Relaxed structures from a DFT study of gaseous RhCl2(NH2); name: amidodichlororhodium

They can include metastable forms and fragments. An ion may have rearranged or come apart. Learned potentials proposed many of the starting structures.

The neutral form of RhCl2(NH2) (2 Cl, 2 H, 1 N and 1 Rh atoms, singlet), relaxed in ωB97X-D3(BJ):
6
pbc="F F F"
Rh -0.461 0.32 0.44
Cl -2.457 0.774 -0.299
Cl 0.195 0.799 2.461
N 0.678 -0.471 -0.647
H 1.298 0.059 -1.249
H 0.747 -1.481 -0.706

The cation of RhCl2(NH2) (2 Cl, 2 H, 1 N and 1 Rh atoms, charge +1, doublet), relaxed in ωB97X-D3(BJ):
6
pbc="F F F"
Rh -0.504 0.343 0.474
Cl -2.502 0.295 -0.209
Cl 0.376 1.15 2.216
N 0.644 -0.438 -0.609
H 1.117 0.08 -1.349
H 0.869 -1.429 -0.523

The anion of RhCl2(NH2) (2 Cl, 2 H, 1 N and 1 Rh atoms, charge -1, doublet), relaxed in ωB97X-D3(BJ):
6
pbc="F F F"
Rh -0.63 0.458 0.667
Cl -2.541 0.125 -0.641
Cl 1.095 1.136 2.095
N 0.471 -0.606 -0.403
H 1.457 -0.379 -0.363
H 0.148 -0.733 -1.355
